Relaxed crystal structures

WMnB2 (Pmc21), relaxed in PBE:
{"group": "Pmc2_1", "cell": {"a": 3.008, "b": 4.386, "c": 5.774}, "sites": [["Mn", "2a", 0, 0.8697, 0.176], ["W", "2b", 0.5, 0.622, 0.8226], ["B", "2a", 0, 0.3315, 0.028], ["B", "2b", 0.5, 0.1212, 0.9639]]}

WFe2B2 (Pmc21), relaxed in PBE:
{"group": "Pmc2_1", "cell": {"a": 3.109, "b": 5.498, "c": 5.627}, "sites": [["Fe", "2a", 0, 0.7462, 0], ["W", "2b", 0.5, 0.9194, 0.6723], ["Fe", "2b", 0.5, 0.5721, 0.3186], ["B", "2a", 0, 0.1523, 0.8769], ["B", "2a", 0, 0.386, 0.1099]]}

WMnB2 (I-4m2), relaxed in r2SCAN:
{"group": "I-4m2", "cell": {"a": 3.059, "c": 16.099}, "sites": [["Mn", "4e", 0, 0, 0.1997], ["W", "4f", 0, 0.5, 0.4452], ["B", "4e", 0, 0, 0.3338], ["B", "4f", 0, 0.5, 0.6028]]}
